Relaxed structures from a DFT study of these cases:
- thiophene adsorbed on bare W(110)
- the reaction thiophene → C4H4S* (with its ring open) on bare W(110)
- the reaction thiophene → C4H3S* + H* (by C-H scission) on bare W(110)

They can include metastable forms and reference structures, such as a clean host or a free molecule. Learned potentials proposed many of the starting structures, and made any amorphous part.

A slab (C4H4SW64), relaxed in r2SCAN+rVV10 with the first 32 atoms held:
73
Lattice="10.9511 0 0 -3.6504 10.3248 0 0 0 25" pbc="T T F"
W 0.913 1.291 6
W 3.65 1.291 6
W 6.388 1.291 6
W 9.126 1.291 6
W 0 3.872 6
W 2.738 3.872 6
W 5.476 3.872 6
W 8.213 3.872 6
W -0.913 6.453 6
W 1.825 6.453 6
W 4.563 6.453 6
W 7.301 6.453 6
W -1.825 9.034 6
W 0.913 9.034 6
W 3.65 9.034 6
W 6.388 9.034 6
W 0 0 8.235
W 2.738 0 8.235
W 5.476 0 8.235
W 8.213 0 8.235
W -0.913 2.581 8.235
W 1.825 2.581 8.235
W 4.563 2.581 8.235
W 7.301 2.581 8.235
W -1.825 5.162 8.235
W 0.913 5.162 8.235
W 3.65 5.162 8.235
W 6.388 5.162 8.235
W -2.738 7.744 8.235
W 0 7.744 8.235
W 2.738 7.744 8.235
W 5.476 7.744 8.235
W 0.92 1.291 10.481
W 3.666 1.28 10.483
W 6.398 1.286 10.482
W 9.135 1.304 10.456
W 0 3.872 10.482
W 2.74 3.864 10.481
W 5.471 3.876 10.464
W 8.209 3.878 10.476
W 1.816 6.44 10.456
W -0.92 6.455 10.476
W 4.546 6.458 10.486
W 7.29 6.461 10.473
W -1.831 9.037 10.464
W 0.92 9.026 10.482
W 3.646 9.037 10.482
W 6.378 9.049 10.486
W 0.029 0.015 12.633
W -0.904 2.589 12.624
W 4.569 2.578 12.635
W 7.299 2.616 12.61
W 3.646 5.13 12.633
W 0.908 5.152 12.624
W 6.37 5.163 12.637
W 9.117 5.169 12.641
W -0.034 7.734 12.61
W -2.744 7.761 12.637
W -0.907 10.32 12.635
W 8.251 0.061 12.737
W 1.826 2.581 12.654
W 2.693 7.688 12.737
W 5.516 7.715 12.69
W 1.856 10.303 12.736
C 2.309 9.082 14.759
C 3.156 10.28 14.759
C 3.06 7.812 14.868
C 4.604 9.995 14.868
S 4.82 8.204 15.014
H 6.445 0.845 15.263
H 1.349 9.127 15.261
H 8.829 0.233 15.595
H 2.72 7.083 15.595

A slab (C4H4SW64), relaxed in r2SCAN+rVV10 with the first 32 atoms held:
73
Lattice="10.9511 0 0 -3.6504 10.3248 0 0 0 25" pbc="T T F"
W 0.913 1.291 6
W 3.65 1.291 6
W 6.388 1.291 6
W 9.126 1.291 6
W 0 3.872 6
W 2.738 3.872 6
W 5.476 3.872 6
W 8.213 3.872 6
W -0.913 6.453 6
W 1.825 6.453 6
W 4.563 6.453 6
W 7.301 6.453 6
W -1.825 9.034 6
W 0.913 9.034 6
W 3.65 9.034 6
W 6.388 9.034 6
W 0 0 8.235
W 2.738 0 8.235
W 5.476 0 8.235
W 8.213 0 8.235
W -0.913 2.581 8.235
W 1.825 2.581 8.235
W 4.563 2.581 8.235
W 7.301 2.581 8.235
W -1.825 5.162 8.235
W 0.913 5.162 8.235
W 3.65 5.162 8.235
W 6.388 5.162 8.235
W -2.738 7.744 8.235
W 0 7.744 8.235
W 2.738 7.744 8.235
W 5.476 7.744 8.235
W 0.914 1.291 10.473
W 3.668 1.282 10.484
W 6.393 1.287 10.482
W 9.139 1.303 10.461
W 0 3.874 10.486
W 2.742 3.868 10.475
W 5.472 3.875 10.471
W 8.209 3.877 10.484
W 1.816 6.443 10.458
W -0.924 6.455 10.482
W 4.553 6.464 10.484
W 7.295 6.459 10.475
W -1.829 9.036 10.47
W 0.913 9.016 10.478
W 6.377 9.041 10.482
W 3.642 9.051 10.477
W -0.005 0.011 12.636
W 2.718 0.009 12.63
W -0.912 2.594 12.632
W 1.823 2.574 12.644
W 4.566 2.603 12.646
W 7.295 2.61 12.615
W 3.652 5.137 12.634
W 0.907 5.155 12.617
W 6.376 5.183 12.643
W 9.119 5.17 12.65
W -0.031 7.74 12.631
W 8.198 7.757 12.643
W 8.246 0.04 12.694
W 2.719 7.701 12.718
W 5.49 7.735 12.661
W 5.42 0.011 12.777
C 4.182 8.434 14.522
C 1.811 8.684 14.735
C 2.917 7.747 14.844
C 2.175 10.118 14.899
H 5.081 7.984 14.983
H 0.838 8.376 15.121
S 3.985 10.208 15.069
H 2.888 6.901 15.52
H 5.314 0.369 15.664

A slab (C4H4SW64), relaxed in r2SCAN+rVV10 with the first 32 atoms held:
73
Lattice="10.9511 0 0 -3.6504 10.3248 0 0 0 25" pbc="T T F"
W 0.913 1.291 6
W 3.65 1.291 6
W 6.388 1.291 6
W 9.126 1.291 6
W 0 3.872 6
W 2.738 3.872 6
W 5.476 3.872 6
W 8.213 3.872 6
W -0.913 6.453 6
W 1.825 6.453 6
W 4.563 6.453 6
W 7.301 6.453 6
W -1.825 9.034 6
W 0.913 9.034 6
W 3.65 9.034 6
W 6.388 9.034 6
W 0 0 8.235
W 2.738 0 8.235
W 5.476 0 8.235
W 8.213 0 8.235
W -0.913 2.581 8.235
W 1.825 2.581 8.235
W 4.563 2.581 8.235
W 7.301 2.581 8.235
W -1.825 5.162 8.235
W 0.913 5.162 8.235
W 3.65 5.162 8.235
W 6.388 5.162 8.235
W -2.738 7.744 8.235
W 0 7.744 8.235
W 2.738 7.744 8.235
W 5.476 7.744 8.235
W 0.916 1.281 10.482
W 3.648 1.29 10.465
W 6.386 1.292 10.475
W 9.128 1.294 10.481
W -0.008 3.855 10.454
W 2.722 3.86 10.458
W 5.463 3.882 10.488
W 8.205 3.87 10.476
W -0.917 6.433 10.462
W 1.828 6.449 10.513
W 4.553 6.467 10.494
W 7.295 6.46 10.476
W -1.81 9.021 10.485
W 0.915 9.021 10.49
W 3.669 9.04 10.467
W 6.403 9.039 10.466
W 2.75 0.018 12.641
W 8.231 0.019 12.615
W 5.491 0.06 12.61
W -0.895 2.594 12.621
W 1.841 2.569 12.617
W 4.561 2.596 12.643
W 7.304 2.58 12.649
W 6.442 5.121 12.639
W 9.11 5.17 12.618
W 8.208 7.733 12.633
W -3.648 10.319 12.637
W 0.922 5.18 12.691
W -0.006 7.743 12.748
W 5.466 7.714 12.683
W 2.768 7.842 12.728
W 3.642 5.105 12.768
C 4.065 6.861 14.187
C 0.988 6.193 14.735
H 5.042 7.215 14.657
C 2.176 5.309 14.783
S 1.251 7.976 14.757
C 3.562 5.731 14.909
H 1.978 4.38 15.312
H 0.195 5.906 15.421
H 4.182 5.208 15.632

A slab (C4H4SW64), relaxed in r2SCAN+rVV10 with the first 32 atoms held:
73
Lattice="10.9511 0 0 -3.6504 10.3248 0 0 0 25" pbc="T T F"
W 0.913 1.291 6
W 3.65 1.291 6
W 6.388 1.291 6
W 9.126 1.291 6
W 0 3.872 6
W 2.738 3.872 6
W 5.476 3.872 6
W 8.213 3.872 6
W -0.913 6.453 6
W 1.825 6.453 6
W 4.563 6.453 6
W 7.301 6.453 6
W -1.825 9.034 6
W 0.913 9.034 6
W 3.65 9.034 6
W 6.388 9.034 6
W 0 0 8.235
W 2.738 0 8.235
W 5.476 0 8.235
W 8.213 0 8.235
W -0.913 2.581 8.235
W 1.825 2.581 8.235
W 4.563 2.581 8.235
W 7.301 2.581 8.235
W -1.825 5.162 8.235
W 0.913 5.162 8.235
W 3.65 5.162 8.235
W 6.388 5.162 8.235
W -2.738 7.744 8.235
W 0 7.744 8.235
W 2.738 7.744 8.235
W 5.476 7.744 8.235
W 0.905 1.296 10.475
W 3.633 1.288 10.472
W 6.367 1.281 10.454
W 9.115 1.306 10.484
W 0 3.875 10.481
W 2.74 3.869 10.485
W 5.488 3.867 10.508
W 8.206 3.897 10.483
W 1.831 6.45 10.479
W 4.577 6.439 10.487
W -0.898 6.459 10.468
W 7.315 6.467 10.456
W -1.826 9.042 10.48
W 0.909 9.027 10.481
W 3.655 9.03 10.471
W 6.382 9.041 10.468
W 2.732 0.01 12.639
W 10.932 0.026 12.641
W 1.818 2.59 12.644
W 0.909 5.165 12.64
W -0.011 7.728 12.636
W 2.739 7.733 12.645
W 5.486 7.75 12.636
W -2.744 7.78 12.61
W 1.801 10.281 12.6
W 4.56 10.297 12.643
W 7.282 2.456 12.699
W -0.904 2.591 12.664
W 4.537 2.583 12.685
W 3.627 5.18 12.655
W 9.109 5.184 12.669
W 6.401 5.253 12.798
C 8.543 3.357 14.501
C 7.941 4.748 14.63
C 7.582 2.256 14.784
S 5.918 2.993 14.805
C 6.468 4.717 14.88
H 9.528 3.197 14.97
H 8.464 5.467 15.263
H 7.781 1.487 15.522
H 6.071 5.252 15.736

A slab (C4H4SW64), relaxed in r2SCAN+rVV10 with the first 32 atoms held:
73
Lattice="10.9511 0 0 -3.6504 10.3248 0 0 0 25" pbc="T T F"
W 0.913 1.291 6
W 3.65 1.291 6
W 6.388 1.291 6
W 9.126 1.291 6
W 0 3.872 6
W 2.738 3.872 6
W 5.476 3.872 6
W 8.213 3.872 6
W -0.913 6.453 6
W 1.825 6.453 6
W 4.563 6.453 6
W 7.301 6.453 6
W -1.825 9.034 6
W 0.913 9.034 6
W 3.65 9.034 6
W 6.388 9.034 6
W 0 0 8.235
W 2.738 0 8.235
W 5.476 0 8.235
W 8.213 0 8.235
W -0.913 2.581 8.235
W 1.825 2.581 8.235
W 4.563 2.581 8.235
W 7.301 2.581 8.235
W -1.825 5.162 8.235
W 0.913 5.162 8.235
W 3.65 5.162 8.235
W 6.388 5.162 8.235
W -2.738 7.744 8.235
W 0 7.744 8.235
W 2.738 7.744 8.235
W 5.476 7.744 8.235
W 0.914 1.288 10.473
W 3.65 1.293 10.483
W 6.389 1.288 10.48
W 9.127 1.285 10.465
W -0.005 3.874 10.481
W 2.737 3.869 10.474
W 5.471 3.866 10.467
W 8.194 3.865 10.47
W 4.573 6.437 10.48
W -0.917 6.466 10.486
W 1.823 6.457 10.475
W 7.315 6.451 10.522
W -1.807 9.038 10.471
W 0.925 9.042 10.461
W 3.65 9.031 10.465
W 6.404 9.025 10.482
W 0.008 0.02 12.629
W -0.898 2.56 12.636
W 4.572 2.585 12.628
W 7.306 2.567 12.612
W 0.977 5.107 12.631
W 3.645 5.156 12.63
W 2.715 7.728 12.629
W -0.91 10.322 12.617
W 1.828 10.316 12.632
W 4.577 10.321 12.63
W 1.827 2.572 12.652
W -1.782 5.085 12.725
W -0.01 7.706 12.678
W 5.414 7.782 12.653
W 6.397 5.142 12.79
W -2.724 7.792 12.781
C -1.361 6.791 14.167
H -0.38 7.211 14.602
S 6.66 7.439 14.659
C -1.684 5.6 14.918
C 6.674 5.653 14.906
C 7.967 5.019 14.994
H 7.956 4.032 15.451
H -0.901 5.097 15.481
H 5.922 5.322 15.617
